Relaxed point defects in PtAs (P-3m1)

Each is one defect in a periodic cell, named by the atoms that it adds and removes. Nearby atoms may have rearranged, and its site needn't be the most stable one. Unless it was free, the lattice is the bulk crystal's, which may come from another functional.

One interstitial H atom (As16HPt16), relaxed in r2SCAN with the lattice free:
33
Lattice="3.8203 -6.6474 -0.0144 -0.0228 0.0131 12.2407 -11.4645 6.6195 -12.212" pbc="T T T"
As -9.546 3.313 -7.865
As -7.637 -0.014 -7.847
Pt -3.814 -2.216 -6.925
Pt -5.716 1.101 -6.908
Pt -5.727 -1.116 -5.25
Pt -7.64 2.212 -5.249
As -1.901 -3.32 -4.309
As -7.647 -0.007 -4.294
As -3.801 -0.005 -4.322
As -9.552 3.316 -4.272
As -1.897 -3.309 -1.801
As -7.655 -0.016 -1.786
As -3.754 -0.032 -1.82
As -9.561 3.321 -1.748
Pt -5.665 1.072 -0.876
Pt 1.93 -5.528 -0.817
Pt -3.819 -2.221 -0.802
Pt 0.008 -2.204 -0.819
H -6.231 1.398 0.658
Pt 0.006 -4.416 0.837
Pt -5.745 -1.111 0.852
Pt -1.912 -1.095 0.855
Pt -7.685 2.238 0.926
As 1.879 -3.284 1.832
As -3.827 0.01 1.831
As -1.896 -3.266 1.881
As -0.024 -0.024 1.881
As -3.829 0.012 4.346
As -1.913 -3.311 4.379
Pt 1.905 -5.522 5.301
Pt 0.01 -2.205 5.325
Pt -0.004 -4.415 6.977
Pt -1.912 -1.095 6.964

One interstitial Mg atom (As36MgPt36), relaxed in r2SCAN with the lattice free:
73
Lattice="-5.7999 -10.0458 0 -5.7999 10.0457 0 0 -26.7886 -12.0659" pbc="T T T"
Pt -3.859 -31.163 -11.307
Pt -5.7 -27.974 -11.307
Pt -2.018 -27.974 -11.307
Pt -5.772 -34.63 -11.216
Pt -7.737 -31.277 -11.248
Pt -9.659 -27.898 -11.216
Pt -7.746 -24.584 -11.216
Pt -3.859 -24.559 -11.248
Pt -5.78 -21.231 -11.248
As -7.562 -26.899 -10.357
As -9.659 -23.268 -10.357
As -5.956 -16.854 -10.357
As -5.82 -30.169 -10.298
As -3.859 -26.773 -10.298
As -5.798 -23.46 -10.301
As -1.919 -23.46 -10.301
As -7.698 -20.124 -10.298
As -3.859 -20.101 -10.301
Mg -3.859 -15.643 -9.472
As -5.781 -23.45 -7.791
As -7.729 -20.106 -7.787
As -3.859 -20.12 -7.791
As -9.659 -16.764 -7.786
As -5.867 -16.803 -7.757
As -1.85 -16.803 -7.757
As -7.736 -13.405 -7.791
As -3.859 -13.324 -7.757
As -5.789 -10.06 -7.786
Pt -3.859 -15.643 -6.886
Pt -5.789 -19.018 -6.833
Pt -7.747 -15.627 -6.833
Pt -9.659 -12.295 -6.838
Pt -5.817 -12.284 -6.833
Pt -1.901 -12.284 -6.833
Pt -7.728 -8.972 -6.833
Pt -3.859 -8.946 -6.847
Pt -5.771 -5.582 -6.833
Pt -5.786 -21.227 -5.193
Pt -7.724 -17.875 -5.207
Pt -3.859 -17.861 -5.224
Pt -9.659 -14.52 -5.193
Pt -5.78 -14.534 -5.224
Pt -1.938 -14.534 -5.224
Pt -7.731 -11.182 -5.193
Pt -3.859 -11.18 -5.207
Pt -5.794 -7.829 -5.207
As -5.789 -16.758 -4.265
As -7.71 -13.42 -4.276
As -3.859 -13.414 -4.265
As -5.792 -10.062 -4.273
As -1.926 -10.062 -4.273
As -9.659 -10.044 -4.276
As -7.729 -6.712 -4.265
As -3.859 -6.714 -4.273
As -5.808 -3.374 -4.276
As -5.788 -10.06 -1.766
As -3.859 -6.719 -1.766
As -5.821 -3.382 -1.77
As -1.897 -3.382 -1.77
As -7.73 -0.014 -1.766
As -3.859 0.017 -1.77
As -7.722 -6.716 -1.749
As -9.659 -3.36 -1.749
As -5.796 3.33 -1.749
Pt -3.859 -2.249 -0.92
Pt -5.79 -5.605 -0.808
Pt -7.731 -2.243 -0.808
Pt -9.659 1.1 -0.816
Pt -5.8 1.102 -0.808
Pt -1.918 1.102 -0.808
Pt -7.728 4.441 -0.808
Pt -3.859 4.448 -0.821
Pt -5.787 7.802 -0.808

One interstitial Al atom (AlAs36Pt36), relaxed in r2SCAN with the lattice free:
73
Lattice="-5.8045 -10.0537 0 -5.8045 10.0537 0 0 -26.8099 -12.0138" pbc="T T T"
Pt -3.866 -31.17 -11.271
Pt -5.705 -27.984 -11.271
Pt -2.027 -27.984 -11.271
Pt -7.751 -31.289 -11.19
Pt -3.866 -24.56 -11.19
Pt -5.786 -21.236 -11.19
Pt -5.756 -34.658 -11.102
Pt -9.671 -27.877 -11.102
Pt -7.781 -24.604 -11.102
As -5.827 -30.178 -10.259
As -3.866 -26.782 -10.259
As -7.71 -20.125 -10.259
As -7.54 -26.925 -10.247
As -5.806 -23.464 -10.246
As -1.926 -23.464 -10.246
As -9.671 -23.235 -10.247
As -3.866 -20.104 -10.246
As -5.997 -16.872 -10.247
Al -3.866 -15.641 -9.591
As -7.743 -20.106 -7.756
As -9.671 -16.767 -7.756
As -5.794 -10.052 -7.756
As -5.783 -23.451 -7.749
As -3.866 -20.131 -7.749
As -5.91 -16.822 -7.729
As -1.822 -16.822 -7.729
As -7.754 -13.397 -7.749
As -3.866 -13.281 -7.729
Pt -3.866 -15.641 -7.053
Pt -5.801 -19.028 -6.799
Pt -7.767 -15.624 -6.799
Pt -9.671 -12.29 -6.787
Pt -5.832 -12.272 -6.799
Pt -1.901 -12.272 -6.799
Pt -7.736 -8.974 -6.799
Pt -3.866 -8.939 -6.813
Pt -5.77 -5.57 -6.799
Pt -5.796 -21.23 -5.156
Pt -7.739 -17.877 -5.177
Pt -3.866 -17.835 -5.238
Pt -9.671 -14.518 -5.156
Pt -5.766 -14.545 -5.238
Pt -1.966 -14.545 -5.238
Pt -7.741 -11.176 -5.156
Pt -3.866 -11.17 -5.177
Pt -5.798 -7.823 -5.177
As -5.798 -16.757 -4.253
As -7.698 -13.429 -4.262
As -3.866 -13.411 -4.253
As -9.671 -10.012 -4.262
As -7.739 -6.703 -4.253
As -5.839 -3.376 -4.262
As -5.801 -10.056 -4.24
As -1.931 -10.056 -4.24
As -3.866 -6.704 -4.24
As -5.844 -3.378 -1.754
As -1.888 -3.378 -1.754
As -3.866 0.047 -1.754
As -5.792 -10.051 -1.736
As -7.733 -6.706 -1.741
As -3.866 -6.716 -1.736
As -9.671 -3.35 -1.741
As -7.745 0.003 -1.736
As -5.804 3.347 -1.741
Pt -3.866 -2.236 -0.933
Pt -5.803 -5.608 -0.785
Pt -7.754 -2.229 -0.785
Pt -9.671 1.115 -0.78
Pt -5.817 1.127 -0.785
Pt -1.915 1.127 -0.785
Pt -7.733 4.446 -0.785
Pt -3.866 4.466 -0.818
Pt -5.782 7.825 -0.785

One interstitial C atom (As36CPt36), relaxed in r2SCAN with the lattice free:
73
Lattice="-5.7622 -9.9804 0 -5.7622 9.9804 0 0 -26.6144 -12.2165" pbc="T T T"
C -9.604 -25.508 -11.453
Pt -7.683 -31.052 -11.395
Pt -3.842 -31.006 -11.393
Pt -5.722 -27.749 -11.393
Pt -1.962 -27.749 -11.393
Pt -3.842 -24.399 -11.395
Pt -5.763 -21.072 -11.395
Pt -9.604 -27.589 -11.31
Pt -11.406 -24.467 -11.31
Pt -7.802 -24.467 -11.31
As -5.797 -23.31 -10.48
As -1.886 -23.31 -10.48
As -3.842 -19.923 -10.48
As -5.785 -29.957 -10.409
As -3.842 -26.591 -10.409
As -7.661 -19.976 -10.409
As -7.541 -26.699 -10.282
As -9.604 -23.125 -10.282
As -5.905 -16.719 -10.282
As -5.761 -23.289 -7.948
As -7.682 -19.964 -7.899
As -3.842 -19.965 -7.948
As -9.604 -16.635 -7.899
As -7.685 -13.308 -7.948
As -5.764 -9.983 -7.899
As -5.773 -16.642 -7.809
As -1.911 -16.642 -7.809
As -3.842 -13.297 -7.809
Pt -9.604 -12.201 -6.985
Pt -3.842 -8.874 -6.951
Pt -5.748 -18.883 -6.926
Pt -7.701 -15.501 -6.926
Pt -3.842 -15.527 -6.903
Pt -5.795 -12.199 -6.926
Pt -1.889 -12.199 -6.926
Pt -7.698 -8.903 -6.926
Pt -5.745 -5.52 -6.926
Pt -5.726 -21.093 -5.274
Pt -7.669 -17.737 -5.299
Pt -3.842 -17.748 -5.262
Pt -9.604 -14.376 -5.274
Pt -5.765 -14.417 -5.262
Pt -1.919 -14.417 -5.262
Pt -7.72 -11.113 -5.274
Pt -3.842 -11.108 -5.299
Pt -5.777 -7.757 -5.299
As -5.779 -9.992 -4.387
As -1.905 -9.992 -4.387
As -3.842 -6.637 -4.387
As -5.76 -16.635 -4.297
As -7.676 -13.314 -4.288
As -3.842 -13.312 -4.297
As -9.604 -9.974 -4.288
As -7.686 -6.654 -4.297
As -5.77 -3.333 -4.288
As -5.843 -10.029 -1.904
As -3.842 -6.563 -1.904
As -7.603 -0.049 -1.904
As -7.684 -6.655 -1.791
As -9.604 -3.33 -1.791
As -5.791 -3.345 -1.759
As -1.893 -3.345 -1.759
As -3.842 0.03 -1.759
As -5.762 3.325 -1.791
Pt -3.842 -8.874 -1.156
Pt -3.842 -2.22 -0.869
Pt -5.756 -5.578 -0.805
Pt -7.707 -2.199 -0.805
Pt -5.793 1.116 -0.805
Pt -1.891 1.116 -0.805
Pt -7.69 4.402 -0.805
Pt -3.842 4.433 -0.825
Pt -5.739 7.782 -0.805

One interstitial O atom (As36OPt36), relaxed in r2SCAN with the lattice free:
73
Lattice="-11.5317 -0.0028 -0.0071 -5.7634 9.9852 -0.0069 -0.014 -26.6267 -12.2535" pbc="T T T"
Pt -11.627 -24.446 -11.61
Pt -7.653 -24.432 -11.536
Pt -9.627 -21.037 -11.495
Pt -3.865 -24.421 -11.435
Pt -13.471 -21.088 -11.442
Pt -5.786 -21.082 -11.437
Pt -11.557 -17.756 -11.42
Pt -7.707 -17.753 -11.428
Pt -15.396 -17.747 -11.442
As -9.65 -23.33 -10.856
As -11.555 -19.985 -10.468
As -7.703 -19.976 -10.474
As -3.862 -19.971 -10.477
As -13.485 -16.63 -10.473
As -9.629 -16.648 -10.467
As -5.784 -16.623 -10.486
As -11.55 -13.316 -10.488
As -7.698 -13.324 -10.494
O -4.199 -13.837 -9.199
As -9.616 -16.649 -7.923
As -5.756 -16.637 -7.915
As -1.939 -16.646 -7.907
As -11.544 -13.33 -7.939
As -7.673 -13.322 -7.933
As -13.464 -9.991 -7.935
As -9.618 -9.995 -7.94
As -5.771 -9.993 -7.918
As -3.868 -13.348 -7.542
Pt -9.614 -12.218 -6.987
Pt -11.537 -8.883 -6.98
Pt -7.702 -8.888 -6.965
Pt -3.85 -8.882 -6.963
Pt -13.45 -5.552 -6.972
Pt -5.774 -5.553 -6.965
Pt -5.82 -12.171 -6.856
Pt -1.889 -12.186 -6.908
Pt -9.605 -5.635 -6.802
Pt -11.525 -11.101 -5.305
Pt -7.737 -11.091 -5.271
Pt -3.849 -11.088 -5.253
Pt -13.455 -7.777 -5.321
Pt -5.781 -7.777 -5.319
Pt -15.38 -4.441 -5.322
Pt -9.623 -7.839 -5.245
Pt -11.547 -4.448 -5.248
Pt -7.68 -4.447 -5.248
As -3.855 -6.666 -4.38
As -11.542 -6.684 -4.33
As -7.699 -6.685 -4.334
As -13.477 -3.331 -4.334
As -9.613 -3.328 -4.278
As -5.757 -3.328 -4.337
As -15.403 -0.04 -4.318
As -11.558 -0.004 -4.348
As -7.678 -0.001 -4.346
As -9.608 3.33 -1.875
As -9.617 -3.338 -1.766
As -5.774 -3.317 -1.811
As -1.933 -3.316 -1.8
As -11.553 -0.018 -1.824
As -7.68 -0.017 -1.82
As -3.87 -0.037 -1.835
As -13.475 3.308 -1.821
As -5.758 3.308 -1.805
Pt -9.613 1.095 -0.906
Pt -5.745 1.076 -0.872
Pt -1.983 1.067 -0.903
Pt -11.545 4.443 -0.907
Pt -7.682 4.442 -0.892
Pt -3.849 4.426 -0.828
Pt -13.454 7.764 -0.839
Pt -9.621 7.777 -0.85
Pt -5.775 7.767 -0.832
